Relaxed point defects in CaYBiSe4 (P2/m)

Each is one defect in a periodic cell, named by the atoms that it adds and removes. Nearby atoms may have rearranged, and its site needn't be the most stable one. Unless it was free, the lattice is the bulk crystal's, which may come from another functional.

One Se vacancy (Bi8Ca8Se31Y8, charge +2), relaxed in r2SCAN+rVV10:
55
Lattice="-4.8446 8.29 -6.7473 -4.8446 -8.29 -6.7473 -14.1749 0 0.0215" pbc="T T T"
Se -19.064 -0.003 -11.851
Se -22.592 -2.063 -11.756
Se -15.468 -2.091 -11.759
Se -12.073 -0.001 -11.772
Se -22.595 2.058 -11.752
Se -15.464 2.088 -11.76
Y -21.217 -0.003 -10.32
Bi -10.891 -2.191 -10.194
Bi -10.89 2.188 -10.191
Y -14.394 -4.164 -10.071
Bi -17.854 -2.097 -10.09
Y -14.364 -0.001 -10.105
Bi -17.854 2.095 -10.093
Y -14.392 4.163 -10.072
Se -9.57 -4.147 -8.461
Se -6.189 -2.021 -8.481
Se -6.183 2.018 -8.487
Se -9.569 4.142 -8.458
Se -16.645 -4.151 -8.424
Se -13.222 -2.078 -8.435
Se -16.634 -0.001 -8.433
Se -13.222 2.075 -8.435
Se -16.644 4.147 -8.426
Ca -18.996 -4.128 -6.752
Ca -18.996 4.125 -6.754
Ca -11.936 -4.155 -6.723
Ca -19.012 -0.001 -6.734
Ca -11.939 4.153 -6.722
Ca -12.11 -0.002 -6.631
Se -10.626 -2.055 -5.057
Se -10.63 2.052 -5.054
Se -14.303 -4.154 -5.013
Se -7.2 -4.229 -5.02
Se -17.732 -2.075 -5.015
Se -14.352 -0.002 -5.002
Se -7.21 -0.002 -5.024
Se -17.732 2.071 -5.016
Se -14.303 4.151 -5.011
Se -7.204 4.223 -5.025
Y -16.592 -4.15 -3.361
Y -2.422 -0.001 -3.369
Y -16.593 4.145 -3.361
Bi -13.069 -2.078 -3.343
Bi -5.937 -2.027 -3.342
Y -9.52 -0.001 -3.343
Bi -5.936 2.023 -3.341
Bi -13.069 2.074 -3.341
Se -8.367 -2.071 -1.698
Se -1.294 -2.085 -1.703
Se -11.812 -0.002 -1.69
Se -4.703 -0.001 -1.695
Se -8.368 2.069 -1.698
Se -1.295 2.083 -1.701
Ca -7.032 0 -0.004
Ca -0.015 -0.002 -0.004

One Se vacancy (Bi8Ca8Se31Y8, charge +1, atomic moments summing to 0.5 μB), relaxed in r2SCAN+rVV10:
55
Lattice="-4.8446 8.29 -6.7473 -4.8446 -8.29 -6.7473 -14.1749 0 0.0215" pbc="T T T"
Se -22.584 -2.06 -11.779
Se -15.483 -2.086 -11.766
Se -19.103 -0.003 -11.828
Se -12.093 -0.003 -11.806
Se -22.587 2.056 -11.777
Se -15.479 2.083 -11.768
Y -21.293 -0.002 -10.28
Y -14.362 -4.152 -10.095
Bi -17.875 -2.096 -10.095
Bi -10.801 -1.972 -10.097
Y -14.376 -0.001 -10.102
Bi -10.802 1.964 -10.096
Bi -17.875 2.095 -10.098
Y -14.362 4.15 -10.097
Se -9.561 -4.104 -8.458
Se -6.19 -2.029 -8.481
Se -6.184 2.027 -8.485
Se -9.561 4.1 -8.458
Se -16.65 -4.148 -8.438
Se -13.228 -2.061 -8.439
Se -16.654 -0.001 -8.438
Se -13.228 2.058 -8.439
Se -16.65 4.144 -8.438
Ca -4.855 -4.136 -6.761
Ca -4.855 4.134 -6.76
Ca -11.931 -4.144 -6.739
Ca -12.054 -0.002 -6.683
Ca -4.856 -0.001 -6.749
Ca -11.931 4.141 -6.739
Se -10.627 -2.059 -5.055
Se -10.631 2.056 -5.051
Se -14.308 -4.15 -5.021
Se -7.163 -4.244 -4.957
Se -17.735 -2.079 -5.022
Se -14.333 -0.002 -5.017
Se -7.201 0.001 -5.006
Se -17.736 2.076 -5.022
Se -14.307 4.148 -5.02
Se -7.165 4.238 -4.96
Y -2.434 -4.153 -3.387
Bi -13.064 -2.077 -3.357
Y -9.508 -0.001 -3.355
Y -2.435 -0.001 -3.375
Bi -13.065 2.073 -3.356
Y -2.434 4.15 -3.386
Bi -5.948 -2.087 -3.346
Bi -5.949 2.083 -3.346
Se -8.379 -2.077 -1.694
Se -1.295 -2.085 -1.718
Se -11.807 -0.002 -1.701
Se -4.698 -0.001 -1.697
Se -8.38 2.075 -1.694
Se -1.297 2.083 -1.716
Ca -14.189 -0.002 -0.002
Ca -7.042 -0.001 -0.011

One Ca vacancy (Bi8Ca7Se32Y8, charge -2), relaxed in r2SCAN+rVV10:
55
Lattice="-4.8446 8.29 -6.7473 -4.8446 -8.29 -6.7473 -14.1749 0 0.0215" pbc="T T T"
Se -22.567 -2.092 -11.752
Se -15.491 -2.075 -11.771
Se -19.142 0 -11.777
Se -12.095 -0.001 -11.775
Se -22.566 2.093 -11.75
Se -15.491 2.074 -11.771
Bi -10.793 -2.019 -10.206
Y -21.489 0 -10.181
Bi -10.795 2.017 -10.209
Bi -17.92 -2.086 -10.1
Y -14.335 0 -10.097
Bi -17.921 2.088 -10.101
Se -9.572 -4.149 -8.461
Se -6.13 -2.065 -8.458
Se -9.56 0.001 -8.467
Se -6.132 2.067 -8.46
Se -9.573 4.151 -8.461
Se -16.639 -4.146 -8.437
Se -13.228 -2.077 -8.441
Se -16.658 0 -8.439
Se -13.229 2.078 -8.441
Se -16.639 4.147 -8.437
Ca -4.847 -4.224 -6.752
Ca -11.93 -4.139 -6.741
Ca -19.02 0.001 -6.732
Ca -11.931 0 -6.739
Ca -11.932 4.139 -6.74
Ca -19.02 4.226 -6.73
Se -14.29 -4.15 -5.022
Se -7.228 -4.145 -5.045
Se -17.734 -2.064 -5.027
Se -10.633 -2.08 -5.04
Se -14.306 0.001 -5.016
Se -7.206 0.001 -5.043
Se -17.734 2.064 -5.027
Se -10.633 2.08 -5.041
Se -7.227 4.146 -5.045
Se -14.292 4.151 -5.021
Y -16.599 -4.144 -3.359
Y -9.51 -4.145 -3.366
Bi -5.942 -2.09 -3.382
Y -9.531 0 -3.385
Bi -5.944 2.089 -3.383
Y -16.599 4.146 -3.359
Y -9.509 4.145 -3.366
Bi -13.069 -2.016 -3.279
Y -2.376 0.001 -3.304
Bi -13.067 2.016 -3.278
Se -8.372 -2.073 -1.71
Se -1.296 -2.093 -1.737
Se -11.771 -0.001 -1.705
Se -4.723 0.001 -1.709
Se -8.371 2.074 -1.71
Se -1.297 2.094 -1.735
Ca -7.086 0 0.007

One Y vacancy (Bi8Ca8Se32Y7, charge -3), relaxed in r2SCAN+rVV10:
55
Lattice="-4.8446 8.29 -6.7473 -4.8446 -8.29 -6.7473 -14.1749 0 0.0215" pbc="T T T"
Ca -16.733 0.002 -13.47
Ca -23.774 0.002 -13.376
Se -15.454 -2.076 -11.787
Se -19.093 0.001 -11.833
Se -12.033 0.001 -11.759
Se -15.452 2.077 -11.787
Bi -18.03 -1.994 -10.151
Y -21.436 -4.051 -10.1
Y -14.353 -4.132 -10.112
Bi -10.678 -1.99 -10.074
Y -14.35 0.001 -10.111
Bi -18.027 1.997 -10.149
Bi -10.677 1.99 -10.074
Y -21.436 4.051 -10.101
Y -14.351 4.135 -10.113
Se -16.637 -4.161 -8.464
Se -16.672 0 -8.47
Se -16.634 4.163 -8.465
Se -9.546 -4.158 -8.432
Se -13.251 -2.078 -8.437
Se -6.094 -2.135 -8.441
Se -9.607 0.001 -8.39
Se -13.25 2.08 -8.437
Se -6.091 2.139 -8.44
Se -9.545 4.16 -8.432
Ca -11.97 0.001 -6.758
Ca -4.928 -0.001 -6.846
Ca -19.017 -4.144 -6.73
Ca -11.929 -4.144 -6.738
Ca -19.017 4.146 -6.73
Ca -11.929 4.146 -6.738
Se -17.766 -6.15 -5.035
Se -14.313 -4.129 -5.049
Se -7.22 -4.128 -5.012
Se -17.729 -2.057 -5.014
Se -10.648 -2.068 -5.024
Se -14.315 0.001 -5.013
Se -7.226 0.001 -5.029
Se -17.732 2.058 -5.015
Se -10.649 2.07 -5.023
Se -14.313 4.131 -5.049
Se -7.221 4.128 -5.01
Se -17.769 6.148 -5.035
Bi -5.951 -2.098 -3.399
Y -16.596 0.001 -3.355
Y -9.505 0.001 -3.364
Bi -5.952 2.099 -3.398
Bi -13.064 -2.103 -3.33
Bi -13.065 2.105 -3.329
Se -8.366 -2.07 -1.705
Se -1.284 -2.053 -1.715
Se -11.79 0.002 -1.704
Se -4.697 0 -1.715
Se -8.367 2.072 -1.705
Se -1.286 2.054 -1.714

One Y vacancy (Bi8Ca8Se32Y7, charge -2, atomic moments summing to 0.6 μB), relaxed in r2SCAN+rVV10:
55
Lattice="-4.8446 8.29 -6.7473 -4.8446 -8.29 -6.7473 -14.1749 0 0.0215" pbc="T T T"
Ca -16.738 0.003 -13.464
Ca -23.776 0.003 -13.386
Se -15.457 -2.075 -11.783
Se -19.094 0.006 -11.803
Se -15.454 2.078 -11.783
Se -12.023 0.006 -11.749
Y -14.353 -4.133 -10.111
Y -21.442 -4.05 -10.102
Bi -18.023 -2.003 -10.139
Bi -10.682 -2.009 -10.092
Y -14.354 0 -10.113
Bi -18.019 2.009 -10.133
Bi -10.679 2.008 -10.086
Y -21.44 4.051 -10.102
Y -14.349 4.136 -10.113
Se -16.643 -4.162 -8.468
Se -16.681 -0.004 -8.473
Se -16.636 4.158 -8.466
Se -9.543 -4.144 -8.431
Se -13.248 -2.074 -8.442
Se -6.086 -2.136 -8.444
Se -9.611 -0.004 -8.423
Se -13.246 2.074 -8.442
Se -6.083 2.137 -8.441
Se -9.544 4.143 -8.429
Ca -11.965 -0.001 -6.758
Ca -4.928 -0.001 -6.839
Ca -19.017 -4.144 -6.727
Ca -11.93 -4.144 -6.739
Ca -19.017 4.146 -6.727
Ca -11.93 4.146 -6.739
Se -17.772 -6.154 -5.034
Se -14.315 -4.144 -5.044
Se -7.218 -4.127 -5.01
Se -17.727 -2.053 -5.012
Se -10.649 -2.068 -5.025
Se -14.306 0.001 -5.012
Se -7.209 0.003 -5.012
Se -17.728 2.056 -5.013
Se -10.649 2.07 -5.025
Se -14.315 4.149 -5.046
Se -7.223 4.133 -5.012
Se -17.774 6.156 -5.036
Bi -5.942 -2.102 -3.392
Y -16.595 0.001 -3.354
Y -9.508 0.001 -3.366
Bi -5.943 2.106 -3.393
Bi -13.069 -2.102 -3.337
Bi -13.071 2.102 -3.339
Se -8.363 -2.066 -1.704
Se -1.285 -2.057 -1.717
Se -11.804 -0.001 -1.716
Se -4.709 0 -1.718
Se -8.365 2.067 -1.705
Se -1.286 2.056 -1.718

One interstitial Se atom (Bi8Ca8Se33Y8, charge -2), loosely relaxed in r2SCAN+rVV10:
57
Lattice="-4.8446 8.29 -6.7473 -4.8446 -8.29 -6.7473 -14.1749 0 0.0215" pbc="T T T"
Ca -16.636 -0.019 -13.395
Se -19.034 -0.069 -11.698
Se -12.096 -0.027 -11.697
Se -15.411 -2.073 -11.611
Se -15.378 2.005 -11.596
Y -21.424 0.035 -10.245
Bi -10.767 -2.073 -10.112
Bi -10.782 2.128 -10.107
Bi -17.832 -2.07 -9.966
Y -14.306 -4.117 -9.89
Y -14.312 -0.027 -9.889
Bi -17.785 1.95 -9.924
Y -14.42 4.156 -9.905
Se -6.213 2.111 -8.575
Se -9.472 -4.184 -8.494
Se -6.222 -2.072 -8.547
Se -9.473 0.039 -8.496
Se -9.518 4.182 -8.534
Se -16.765 4.217 -8.437
Se -13.119 -6.244 -8.335
Se -13.054 -2.071 -8.294
Se -13.118 2.097 -8.338
Se -16.57 -4.019 -8.205
Se -16.573 -0.121 -8.192
Se -13.39 6.216 -8.158
Ca -5.082 -4.18 -6.799
Ca -5.075 0.034 -6.801
Ca -4.999 4.166 -6.832
Ca -11.711 -4.207 -6.652
Ca -11.71 0.063 -6.651
Ca -11.79 4.161 -6.648
Se -15.455 -2.074 -5.482
Se -17.804 -6.22 -5.153
Se -17.805 2.076 -5.148
Se -17.76 6.217 -5.108
Se -14.02 -4.688 -5.008
Se -7.374 -4.186 -4.961
Se -10.58 -2.075 -4.952
Se -4.164 -2.074 -5.045
Se -7.371 0.041 -4.962
Se -14.017 0.553 -5.015
Se -7.25 4.173 -4.953
Se -14.184 4.213 -4.942
Se -10.534 2.139 -4.845
Y -16.514 -4.002 -3.756
Y -16.513 -0.144 -3.758
Bi -13.286 -2.076 -3.676
Y -16.579 4.11 -3.497
Bi -5.939 2.019 -3.358
Bi -6.189 -2.074 -3.283
Y -9.572 -0.013 -3.163
Bi -12.94 2.187 -3.172
Se -1.382 -2.072 -1.798
Se -4.673 -0.038 -1.789
Se -1.367 2.032 -1.827
Se -11.922 -0.081 -1.692
Ca -0.156 -0.025 -0.082

One interstitial Se atom (Bi8Ca8Se33Y8, charge -1, atomic moments summing to 0.7 μB), loosely relaxed in r2SCAN+rVV10:
57
Lattice="-4.8446 8.29 -6.7473 -4.8446 -8.29 -6.7473 -14.1749 0 0.0215" pbc="T T T"
Ca -16.629 -0.014 -13.4
Se -19.059 -0.026 -11.749
Se -12.09 -0.022 -11.698
Se -15.406 -2.081 -11.636
Se -15.39 2.024 -11.627
Y -21.433 0.04 -10.24
Bi -10.767 -2.081 -10.105
Bi -10.776 2.109 -10.1
Bi -17.854 -2.066 -10.021
Bi -17.84 1.983 -10.026
Y -14.307 -4.121 -9.909
Y -14.318 -0.022 -9.922
Y -14.383 4.123 -9.917
Se -6.209 -2.073 -8.567
Se -6.208 2.122 -8.593
Se -9.463 -4.179 -8.493
Se -9.465 0.022 -8.491
Se -9.49 4.169 -8.521
Se -16.741 4.199 -8.399
Se -13.129 -6.234 -8.328
Se -16.618 -4.045 -8.259
Se -13.087 -2.069 -8.3
Se -16.633 -0.066 -8.305
Se -13.126 2.074 -8.328
Se -13.36 6.206 -8.168
Ca -5.1 -4.201 -6.814
Ca -5.052 0.035 -6.821
Ca -5.011 4.151 -6.811
Ca -11.707 -4.183 -6.67
Ca -11.7 0.031 -6.662
Ca -11.773 4.14 -6.656
Se -15.712 -1.886 -5.552
Se -17.794 -6.206 -5.142
Se -4.174 -2.116 -5.055
Se -17.799 2.065 -5.141
Se -17.768 6.215 -5.103
Se -14.036 -4.458 -5.02
Se -7.334 0.016 -4.957
Se -13.991 0.321 -4.971
Se -14.19 4.144 -4.978
Se -7.252 4.159 -4.952
Se -7.361 -4.189 -4.949
Se -10.564 -2.083 -4.907
Se -10.532 2.118 -4.859
Y -16.524 -3.973 -3.727
Y -16.565 -0.101 -3.655
Y -16.583 4.115 -3.501
Bi -13.081 -2.083 -3.394
Bi -5.944 2.029 -3.355
Bi -6.181 -2.105 -3.222
Y -9.519 -0.001 -3.182
Bi -12.946 2.161 -3.213
Se -1.359 -2.072 -1.782
Se -4.673 -0.041 -1.77
Se -1.357 2.031 -1.832
Se -11.871 -0.079 -1.637
Ca -0.151 -0.016 -0.055

One interstitial Y atom (Bi8Ca8Se32Y9, charge +3), relaxed in r2SCAN+rVV10:
57
Lattice="-4.8446 8.29 -6.7473 -4.8446 -8.29 -6.7473 -14.1749 0 0.0215" pbc="T T T"
Se -22.563 -2.074 -11.783
Se -15.492 -2.076 -11.773
Se -19.143 0.009 -11.784
Se -12.036 -0.021 -11.786
Se -15.494 2.064 -11.767
Bi -17.984 -2.074 -10.217
Bi -10.673 -2.077 -10.166
Y -14.298 0.02 -10.195
Y -7.271 0.013 -10.126
Bi -17.897 2.068 -10.108
Bi -10.811 2.072 -10.119
Y -14.344 4.127 -10.112
Y -7.32 4.118 -10.044
Se -9.519 -4.154 -8.461
Se -6.14 -2.077 -8.481
Se -9.521 0.004 -8.463
Se -6.125 2.077 -8.47
Se -9.581 4.162 -8.454
Se -16.635 -4.118 -8.413
Se -13.209 -2.074 -8.436
Se -16.635 -0.033 -8.41
Se -13.229 2.047 -8.446
Se -16.652 4.13 -8.436
Ca -11.829 -4.175 -6.756
Ca -11.832 0.025 -6.754
Ca -4.856 -8.285 -6.748
Ca -4.943 -4.176 -6.739
Y -15.475 -2.079 -6.735
Ca -4.946 0.023 -6.738
Ca -11.918 4.135 -6.748
Ca -4.857 4.135 -6.746
Se -14.313 -4.119 -5.06
Se -14.315 -0.033 -5.059
Se -17.722 -6.2 -5.024
Se -7.255 -4.154 -5.033
Se -17.742 -2.076 -5.034
Se -10.636 -2.076 -5.01
Se -7.254 0.004 -5.03
Se -17.723 2.046 -5.025
Se -10.65 2.078 -5.021
Se -14.297 4.128 -5.037
Se -7.194 4.161 -5.039
Y -9.502 0.014 -3.365
Bi -13.055 2.067 -3.364
Bi -5.966 2.071 -3.372
Y -9.454 4.119 -3.446
Y -2.43 4.126 -3.381
Bi -12.968 -2.075 -3.253
Bi -6.106 -2.077 -3.325
Y -2.475 0.02 -3.298
Se -8.388 -2.073 -1.686
Se -1.285 -2.076 -1.719
Se -11.808 0.012 -1.689
Se -4.738 -0.022 -1.708
Se -8.383 2.091 -1.699
Se -1.281 2.063 -1.724
Ca -7.073 0.005 0.002

One interstitial Bi atom (Bi9Ca8Se32Y8, charge +5), loosely relaxed in r2SCAN+rVV10:
57
Lattice="-4.8446 8.29 -6.7473 -4.8446 -8.29 -6.7473 -14.1749 0 0.0215" pbc="T T T"
Ca -23.622 -0.004 -13.416
Se -11.924 -0.304 -11.725
Se -19.294 0.093 -11.712
Se -22.498 2.2 -11.667
Se -22.494 -2.055 -11.583
Bi -17.884 -2.056 -10.231
Y -14.468 -0.098 -10.241
Bi -10.773 -2.241 -10.059
Y -21.303 -4.146 -10.005
Bi -17.878 2.059 -10.049
Y -7.191 -0.003 -9.919
Bi -10.943 1.434 -9.861
Y -21.221 4.142 -9.842
Se -16.462 -4.146 -8.736
Se -13.269 -2.133 -8.585
Se -13.31 2.011 -8.582
Se -16.584 -0.087 -8.489
Se -16.47 4.146 -8.481
Se -20.153 -6.245 -8.368
Se -20.157 -2.049 -8.362
Se -9.565 4.138 -8.413
Se -6.048 2.047 -8.263
Se -6.047 6.238 -8.266
Se -9.605 -0.161 -8.242
Se -9.297 -4.148 -7.978
Ca -18.573 -4.152 -7.089
Ca -12.1 4.142 -6.82
Ca -12.213 -8.21 -6.718
Ca -12.133 -4.147 -6.737
Ca -12.211 -0.08 -6.726
Ca -18.777 -0.001 -6.666
Ca -18.714 4.144 -6.661
Se -7.801 -4.147 -6
Se -10.685 2.057 -5.261
Se -10.69 6.23 -5.26
Se -10.749 -6.263 -5.089
Se -10.748 -2.028 -5.092
Se -14.373 4.144 -5.076
Se -7.03 4.142 -5.125
Se -14.449 -0.094 -4.969
Se -7.073 0.293 -4.97
Se -14.316 -4.148 -4.913
Se -17.642 -2.206 -4.923
Se -17.65 2.053 -4.835
Bi -5.518 -4.132 -4.215
Y -9.454 4.143 -3.676
Y -9.6 -4.146 -3.595
Y -9.622 0.094 -3.494
Bi -13.036 2.055 -3.489
Bi -13.033 -2.063 -3.306
Bi -5.926 2.242 -3.305
Y -2.342 0.002 -3.174
Bi -6.098 -1.428 -3.096
Se -8.466 -2.012 -1.83
Se -8.425 2.131 -1.836
Se -11.74 0.084 -1.744
Se -4.751 0.174 -1.483

One interstitial Bi atom (Bi9Ca8Se32Y8, charge +4, atomic moments summing to 0.7 μB), loosely relaxed in r2SCAN+rVV10:
57
Lattice="-4.8446 8.29 -6.7473 -4.8446 -8.29 -6.7473 -14.1749 0 0.0215" pbc="T T T"
Ca -23.689 -0.006 -13.425
Se -11.984 -0.182 -11.764
Se -15.586 2.047 -11.792
Se -19.231 0.043 -11.717
Se -22.479 2.09 -11.682
Se -22.49 -2.064 -11.638
Bi -17.865 -2.063 -10.207
Y -14.437 -0.072 -10.202
Bi -10.764 -2.234 -10.086
Bi -17.897 2.064 -10.051
Y -21.336 -4.145 -10.018
Y -7.183 -0.018 -9.973
Bi -10.893 1.452 -9.867
Y -21.3 4.146 -9.909
Se -16.42 -4.145 -8.694
Se -13.238 -2.121 -8.563
Se -16.605 -0.065 -8.475
Se -13.274 2.003 -8.521
Se -20.162 -6.208 -8.368
Se -20.17 -2.082 -8.362
Se -16.527 4.146 -8.443
Se -9.622 4.142 -8.443
Se -6.094 2.057 -8.305
Se -6.092 6.233 -8.308
Se -9.48 -4.147 -8.248
Se -9.554 -0.183 -8.25
Ca -18.511 -4.145 -7.052
Ca -12.057 4.142 -6.791
Ca -12.13 -8.21 -6.708
Ca -12.096 -4.147 -6.734
Ca -12.128 -0.084 -6.711
Ca -18.843 0.005 -6.675
Ca -18.785 4.146 -6.684
Se -7.858 -4.178 -5.772
Se -10.655 2.053 -5.214
Se -10.661 6.232 -5.212
Se -14.346 4.144 -5.057
Se -7.051 4.144 -5.126
Se -10.742 -2.05 -5.045
Se -14.383 -0.041 -4.972
Se -7.134 0.171 -5.014
Se -14.333 -4.147 -4.936
Se -17.618 -2.086 -4.935
Se -17.648 2.066 -4.891
Bi -5.649 -4.138 -4.32
Y -9.426 4.143 -3.634
Y -9.589 -4.148 -3.483
Y -9.59 0.065 -3.455
Bi -13.016 2.063 -3.463
Bi -13.05 -2.067 -3.306
Bi -5.92 2.235 -3.337
Y -2.336 0.02 -3.229
Bi -6.037 -1.446 -3.111
Se -8.423 -2.007 -1.777
Se -8.396 2.117 -1.814
Se -11.76 0.061 -1.729
Se -4.704 0.194 -1.497

Se in place of one Ca atom (Bi8Ca7Se33Y8, charge +2), loosely relaxed in r2SCAN+rVV10:
56
Lattice="-4.8446 8.29 -6.7473 -4.8446 -8.29 -6.7473 -14.1749 0 0.0215" pbc="T T T"
Se -9.848 -0.045 -13.024
Se -11.907 0.018 -12.088
Se -19.135 0.001 -11.795
Se -15.424 -2.04 -11.744
Se -15.414 2.029 -11.75
Y -14.35 -4.163 -10.091
Bi -10.781 -2.156 -10.096
Bi -17.927 -2.103 -10.128
Y -21.39 0.02 -10.13
Bi -17.92 2.1 -10.129
Bi -10.751 2.153 -10.121
Y -14.347 4.154 -10.089
Y -14.537 -0.003 -9.924
Se -9.562 -4.048 -8.502
Se -13.138 -2.058 -8.478
Se -6.164 -2.076 -8.509
Se -9.546 0.004 -8.535
Se -13.13 2.05 -8.488
Se -6.151 2.079 -8.501
Se -9.564 4.046 -8.502
Se -13.206 -6.209 -8.415
Se -16.644 -4.128 -8.445
Se -16.704 0.002 -8.38
Se -16.646 4.125 -8.443
Se -13.205 6.203 -8.418
Ca -19.038 -4.134 -6.777
Ca -19.05 4.132 -6.787
Ca -11.918 -4.152 -6.7
Ca -11.859 0 -6.72
Ca -4.909 0.001 -6.736
Ca -11.929 4.144 -6.699
Ca -11.898 8.285 -6.732
Se -17.696 -6.273 -5.16
Se -17.738 6.342 -5.213
Se -14.326 -4.151 -5.041
Se -7.209 -4.132 -5.039
Se -17.75 -2.076 -5.044
Se -10.63 -2.074 -4.994
Se -14.268 -0.002 -5.03
Se -7.243 -0.001 -5.009
Se -17.75 2.084 -5.037
Se -10.633 2.069 -4.994
Se -7.211 4.13 -5.039
Se -14.343 4.165 -5.039
Y -16.555 -4.084 -3.372
Bi -5.989 -2.038 -3.391
Y -16.571 -0.005 -3.39
Bi -5.988 2.035 -3.385
Bi -13.043 -2.024 -3.298
Y -9.54 -0.002 -3.293
Bi -13.045 2.023 -3.296
Y -16.545 4.062 -3.346
Se -1.331 -2.096 -1.742
Se -11.831 0 -1.656
Se -4.693 -0.009 -1.719
Se -1.326 2.08 -1.723

Se in place of one Ca atom (Bi8Ca7Se33Y8, charge -2), relaxed in r2SCAN+rVV10:
56
Lattice="-4.8446 8.29 -6.7473 -4.8446 -8.29 -6.7473 -14.1749 0 0.0215" pbc="T T T"
Se -10.902 0.388 -12.275
Se -12.954 -0.81 -12.221
Se -19.095 -0.002 -11.787
Se -15.451 2.095 -11.765
Se -15.61 -2.144 -11.716
Bi -10.741 -1.994 -10.354
Y -21.445 -0.016 -10.205
Y -14.308 -4.139 -10.111
Bi -17.964 -2.125 -10.086
Bi -17.899 2.106 -10.122
Bi -10.6 2.154 -10.114
Y -14.396 0.002 -10.02
Se -9.606 -4.029 -8.58
Se -9.511 -0.033 -8.494
Se -13.15 2.044 -8.495
Se -6.1 2.067 -8.471
Se -16.619 -4.16 -8.445
Se -13.172 -2.076 -8.448
Se -6.16 -2.086 -8.439
Se -16.687 -0.028 -8.438
Se -16.589 4.14 -8.447
Se -9.468 4.292 -8.378
Ca -11.884 -4.119 -6.754
Ca -11.864 -0.025 -6.758
Ca -11.9 4.119 -6.753
Ca -18.972 4.204 -6.753
Ca -19.007 -4.266 -6.738
Ca -19.024 -0.016 -6.739
Ca -11.842 8.289 -6.734
Se -7.189 -0.001 -5.056
Se -17.707 2.051 -5.07
Se -10.58 2.068 -5.059
Se -14.269 4.131 -5.062
Se -7.191 4.062 -5.083
Se -17.613 6.155 -5.063
Se -17.57 -6.109 -4.966
Se -14.239 -4.13 -5.026
Se -7.161 -4.121 -5.009
Se -17.701 -2.067 -5.044
Se -10.568 -2.075 -5.043
Se -14.247 -0.013 -5.047
Y -9.462 -4.135 -3.372
Bi -5.897 -2.041 -3.38
Y -9.49 0.008 -3.369
Bi -5.93 2.091 -3.442
Y -16.571 4.136 -3.406
Y -16.513 -4.074 -3.327
Bi -13.002 -2 -3.281
Y -16.516 0.008 -3.339
Bi -13.016 2.025 -3.326
Se -4.683 0.054 -1.765
Se -15.439 2.113 -1.806
Se -8.323 -2.067 -1.703
Se -15.389 -2.042 -1.716
Se -11.736 0.024 -1.711
Se -8.32 2.078 -1.709

Se in place of one Ca atom (Bi8Ca7Se33Y8, charge -4), relaxed in r2SCAN+rVV10:
56
Lattice="-4.8446 8.29 -6.7473 -4.8446 -8.29 -6.7473 -14.1749 0 0.0215" pbc="T T T"
Ca -16.715 0 -13.475
Se -9.627 0.001 -12.43
Se -19.114 -0.002 -11.848
Se -12.738 0 -11.813
Se -15.574 -2.092 -11.715
Se -15.57 2.089 -11.717
Bi -10.773 -1.803 -10.688
Bi -10.772 1.806 -10.682
Y -21.659 -0.002 -10.58
Y -14.307 -4.103 -10.125
Bi -18.019 -2.131 -10.131
Bi -18.019 2.13 -10.135
Y -14.309 4.101 -10.125
Y -7.264 -4.259 -9.936
Y -7.258 4.265 -9.94
Y -14.527 -0.002 -9.828
Se -9.565 -0.003 -8.647
Se -16.614 -4.095 -8.474
Se -9.64 -4.142 -8.481
Se -6.193 -2.057 -8.469
Se -6.19 2.058 -8.473
Se -16.615 4.093 -8.475
Se -9.64 4.136 -8.486
Se -13.183 -2.086 -8.45
Se -16.857 0.002 -8.376
Se -13.184 2.085 -8.448
Ca -11.836 -0.002 -6.819
Ca -18.96 -4.122 -6.739
Ca -11.929 -4.113 -6.735
Ca -4.982 0 -6.739
Ca -18.959 4.116 -6.74
Ca -11.929 4.112 -6.736
Se -17.355 -5.747 -5.063
Se -7.236 -4.105 -5.144
Se -7.239 4.1 -5.146
Se -17.356 5.745 -5.071
Se -14.253 -4.029 -4.968
Se -10.601 -2.073 -5.032
Se -17.723 -1.993 -4.989
Se -14.233 -0.001 -5.006
Se -7.245 -0.001 -5.029
Se -17.726 1.992 -4.987
Se -10.6 2.071 -5.035
Se -14.254 4.032 -4.968
Bi -5.931 -2.133 -3.375
Y -9.493 -0.001 -3.371
Bi -5.934 2.13 -3.374
Bi -13.004 -2.002 -3.251
Y -16.518 0.001 -3.274
Bi -13.002 2.003 -3.259
Se -8.36 -2.093 -1.699
Se -1.2 -2.009 -1.656
Se -11.674 0.002 -1.67
Se -4.725 -0.001 -1.735
Se -1.199 2.009 -1.663
Se -8.363 2.091 -1.697

Se in place of one Ca atom (Bi8Ca7Se33Y8, charge -1, atomic moments summing to 0.6 μB), relaxed in r2SCAN+rVV10:
56
Lattice="-4.8446 8.29 -6.7473 -4.8446 -8.29 -6.7473 -14.1749 0 0.0215" pbc="T T T"
Se -12.918 -0.834 -12.351
Se -10.931 0.326 -12.351
Se -19.107 0.002 -11.786
Se -15.438 2.072 -11.795
Se -15.608 -2.135 -11.743
Bi -10.631 -2.099 -10.157
Y -21.416 0.01 -10.179
Bi -17.964 -2.117 -10.095
Y -14.41 -0.004 -10.054
Bi -17.891 2.107 -10.118
Bi -10.604 2.164 -10.111
Se -9.567 -4.074 -8.504
Se -13.165 -2.061 -8.484
Se -16.661 -0.023 -8.451
Se -9.49 -0.002 -8.462
Se -13.164 2.033 -8.517
Se -6.084 2.09 -8.465
Se -16.584 4.142 -8.454
Se -16.608 -4.143 -8.444
Se -6.148 -2.072 -8.436
Se -9.491 4.255 -8.403
Ca -11.884 -0.011 -6.755
Ca -11.928 4.111 -6.762
Ca -18.962 4.232 -6.753
Ca -18.977 -4.219 -6.744
Ca -11.922 -4.126 -6.743
Ca -19.001 0.002 -6.743
Se -10.577 -2.079 -5.059
Se -7.184 0.015 -5.058
Se -17.712 2.069 -5.053
Se -10.595 2.073 -5.054
Se -14.272 4.124 -5.052
Se -17.593 -6.121 -4.975
Se -14.247 -4.133 -5.03
Se -7.146 -4.137 -5.025
Se -17.699 -2.05 -5.039
Se -14.252 0.002 -5.037
Se -7.176 4.152 -5.045
Se -17.622 6.185 -5.019
Y -9.469 -4.143 -3.389
Bi -5.907 -2.056 -3.391
Y -9.51 0.001 -3.375
Bi -5.95 2.067 -3.443
Y -16.539 4.141 -3.401
Y -9.488 4.142 -3.367
Y -16.51 -4.076 -3.347
Bi -13.007 -2.003 -3.287
Y -16.508 0.017 -3.338
Bi -13.011 2.015 -3.295
Se -15.445 2.118 -1.763
Se -8.335 -2.078 -1.724
Se -15.398 -2.046 -1.731
Se -11.743 0.01 -1.697
Se -4.704 0.056 -1.748
Se -8.336 2.078 -1.72
Ca -7.064 -0.005 -0.003
